Relaxed surfaces of Na2NbTaTe4 (Pmmn)

Miller indices refer to the conventional cell with roughly a = 3.8 Å, b = 16.0 Å, c = 6.6 Å. A slab's termination, or an adsorbate's site, needn't be the most stable one. Unless it was free, the lattice is the bulk crystal's, which may come from another functional.

A (010) slab (4 Na, 2 Nb, 2 Ta and 8 Te atoms), relaxed in r2SCAN+rVV10:
16
Lattice="3.7901 0 0 0 6.5664 0 0 0 30.9411" pbc="T T F"
Na 2.843 4.906 7.708
Te 2.843 0.568 9.677
Te 0.948 3.807 9.736
Ta 2.843 4.963 11.449
Nb 0.948 1.603 11.455
Te 2.843 0.542 13.238
Te 0.948 3.835 13.198
Na 0.948 1.654 15.475
Na 2.843 4.912 15.467
Te 2.843 2.731 17.743
Te 0.948 6.025 17.704
Ta 0.948 1.604 19.492
Nb 2.843 4.963 19.486
Te 2.843 2.76 21.206
Te 0.948 5.998 21.264
Na 0.948 1.661 23.234

A (010) slab (4 Na, 2 Nb, 2 Ta and 8 Te atoms), relaxed in r2SCAN+rVV10 with the first 6 atoms held:
16
Lattice="3.7901 0 0 0 6.5664 0 0 0 28.6941" pbc="T T F"
Nb 0.948 1.631 11.462
Ta 2.843 4.936 11.462
Te 2.843 0.541 13.228
Te 0.948 3.836 13.215
Na 0.948 1.641 15.466
Na 2.843 4.925 15.475
Na 0.948 1.643 7.42
Na 2.843 4.923 7.41
Te 2.843 0.541 9.694
Te 0.948 3.836 9.709
Te 2.843 2.735 17.748
Te 0.948 6.023 17.669
Ta 0.948 1.566 19.489
Nb 2.843 4.999 19.471
Te 2.843 2.74 21.205
Te 0.948 6.018 21.28

A (111) slab (16 Na, 8 Nb, 8 Ta and 32 Te atoms), relaxed in r2SCAN+rVV10 with the first 26 atoms held:
64
Lattice="7.5818 0 0 1.8947 16.3651 0 0 0 27.7649" pbc="T T F"
Te 6.639 9.94 11.655
Te 2.838 9.954 11.652
Te 6.63 1.649 12.185
Te 2.849 1.66 12.194
Na 0.948 7.52 12.273
Na 4.739 7.528 12.276
Te 2.838 13.388 12.355
Te 6.639 13.399 12.364
Te 2.849 5.095 12.897
Te 6.63 5.108 12.894
Nb 4.748 11.45 13.083
Ta 8.52 11.452 13.073
Na 4.739 15.373 13.882
Na 8.53 15.382 13.883
Ta 2.854 2.938 14.692
Nb 6.626 2.94 14.681
Te 4.745 9.282 14.871
Te 8.525 9.295 14.868
Te 0.954 1.002 15.41
Te 4.735 0.991 15.401
Na 2.845 6.87 15.491
Na 6.635 6.861 15.489
Te 4.745 12.741 15.579
Te 8.525 12.73 15.571
Te 0.954 4.436 16.113
Te 4.735 4.45 16.11
Na 8.451 16.325 7.164
Te 1.203 2.059 7.689
Te 4.757 10.64 8.356
Te 8.559 10.647 8.371
Na 2.923 8.283 8.839
Te 4.891 1.981 8.911
Na 6.615 8.298 8.866
Te 4.742 14.044 9.067
Te 8.583 14.051 9.118
Ta 7.097 3.634 9.164
Te 4.825 5.492 9.358
Nb 2.632 3.59 9.608
Te 0.992 5.86 9.593
Ta 2.883 12.093 9.876
Nb 6.645 12.099 9.886
Na 2.915 16.325 10.186
Na 6.626 15.886 10.616
Ta 4.907 3.558 11.438
Nb 0.777 3.641 11.527
Nb 3.015 10.749 16.238
Ta 6.467 10.832 16.327
Na 6.643 14.868 17.148
Na 2.772 14.43 17.579
Ta 0.91 2.297 17.889
Nb 4.729 2.291 17.879
Te 2.8 8.53 18.172
Nb 8.742 10.799 18.157
Te 6.549 8.898 18.406
Te 2.791 0.339 18.647
Ta 4.277 10.756 18.601
Te 6.632 0.346 18.697
Na 0.869 6.107 18.926
Na 4.759 6.092 18.898
Te 6.483 12.408 18.854
Te 2.816 3.743 19.394
Te 6.617 3.75 19.409
Te 2.589 12.331 20.076
Na 4.818 14.43 20.601

A (120) slab (32 Na, 16 Nb, 16 Ta and 64 Te atoms), relaxed in r2SCAN+rVV10:
128
Lattice="13.1329 0 0 0 17.7342 0 0 0 28.4018" pbc="T T F"
Te 10.417 4.845 7.307
Te 4.168 4.912 7.288
Te 5.743 13.722 7.331
Te 12.403 13.691 7.358
Na 4.845 2.017 7.646
Na 4.796 10.902 7.62
Na 11.581 2.107 7.801
Na 11.398 10.899 7.773
Nb 8.47 6.107 8.815
Te 4.181 8.184 8.754
Te 10.435 8.175 8.774
Te 12.382 17.043 8.775
Te 5.714 17.055 8.77
Te 7.218 3.728 8.965
Te 9.156 12.838 9.03
Te 0.523 4.093 9.067
Te 2.592 12.726 9.122
Nb 2.708 5.863 9.425
Ta 0.675 14.708 9.503
Ta 7.151 14.732 9.463
Na 8.098 1.023 9.73
Na 8.227 10.091 9.736
Na 1.479 1.241 9.788
Ta 5.451 5.634 9.789
Ta 11.361 5.596 9.825
Na 1.787 9.843 9.789
Nb 4.507 14.548 9.797
Nb 11.156 14.544 9.785
Te 0.476 7.196 10.594
Te 3.812 3.394 10.683
Te 9.197 16.207 10.723
Te 7.196 7.472 10.788
Te 6.027 12.283 10.771
Te 12.62 12.261 10.805
Te 2.615 16.251 10.821
Te 10.466 3.186 10.851
Nb 8.27 4.886 11.395
Na 11.511 9.316 11.439
Na 11.543 0.362 11.516
Na 4.926 0.533 11.462
Na 4.891 9.374 11.457
Nb 1.489 4.746 11.732
Ta 8.381 13.657 11.726
Ta 1.836 13.635 11.785
Te 3.815 6.414 12.123
Te 6.03 15.279 12.182
Te 12.62 15.255 12.237
Te 10.472 6.392 12.329
Te 7.12 2.477 12.482
Te 0.555 2.299 12.631
Te 9.372 11.237 12.558
Te 2.771 11.2 12.667
Ta 4.92 4.058 13.201
Ta 11.569 4.005 13.308
Na 1.628 8.392 13.321
Nb 4.937 12.927 13.3
Nb 11.493 12.926 13.299
Na 8.184 17.354 13.307
Na 8.291 8.466 13.365
Na 1.625 17.299 13.524
Te 7.117 5.641 13.929
Te 6.077 10.502 14.126
Te 10.385 1.618 14.195
Te 3.882 1.663 14.248
Te 0.556 5.615 14.194
Te 2.776 14.495 14.246
Te 9.351 14.56 14.161
Te 12.633 10.529 14.265
Na 11.475 7.706 14.847
Na 4.992 16.542 14.857
Nb 8.211 3.261 14.99
Na 4.983 7.682 14.983
Ta 8.198 12.138 14.967
Nb 1.634 3.179 15.074
Ta 1.686 12.064 15.115
Na 11.465 16.543 15.176
Te 3.856 4.813 15.713
Te 10.396 4.93 15.693
Te 6.087 13.806 15.727
Te 12.617 13.683 15.789
Te 7.168 0.843 15.916
Te 9.294 9.762 15.923
Te 0.536 0.824 16.208
Te 2.805 9.69 16.177
Ta 11.367 2.537 16.607
Nb 5.139 11.344 16.597
Ta 5.088 2.471 16.71
Na 8.346 6.982 16.741
Na 1.742 6.742 16.835
Nb 11.507 11.255 16.836
Na 1.636 15.585 16.935
Na 8.039 15.81 17.202
Te 7.096 4.317 17.345
Te 12.551 8.658 17.429
Te 9.273 12.911 17.438
Te 0.613 3.839 17.622
Te 2.797 12.69 17.632
Te 4.066 17.631 17.566
Te 6.128 8.87 17.693
Te 10.28 0.116 17.796
Nb 8.157 1.984 18.243
Ta 8.375 10.495 18.445
Na 4.761 6.208 18.513
Ta 1.141 10.483 18.492
Nb 2.084 1.525 18.584
Na 11.562 6.038 18.566
Na 4.956 14.699 18.583
Na 11.355 15.177 18.776
Ta 12.53 1.436 18.895
Nb 3.886 10.194 18.873
Te 10.494 3.321 19.24
Te 12.527 12.442 19.246
Ta 6.032 0.852 19.333
Te 4.193 3.142 19.297
Te 6.085 11.92 19.273
Nb 11.335 10.034 19.432
Te 9.362 7.967 19.486
Te 0.782 16.793 19.548
Te 2.397 7.886 19.562
Te 7.012 16.225 20.115
Na 8.322 5.271 20.317
Na 1.887 5.11 20.605
Na 1.711 14.088 20.672
Te 9.384 11.27 20.946
Te 0.842 2.37 21.037
Te 7.386 2.435 20.958
Te 2.413 11.177 21.002
Na 7.607 13.61 21.355
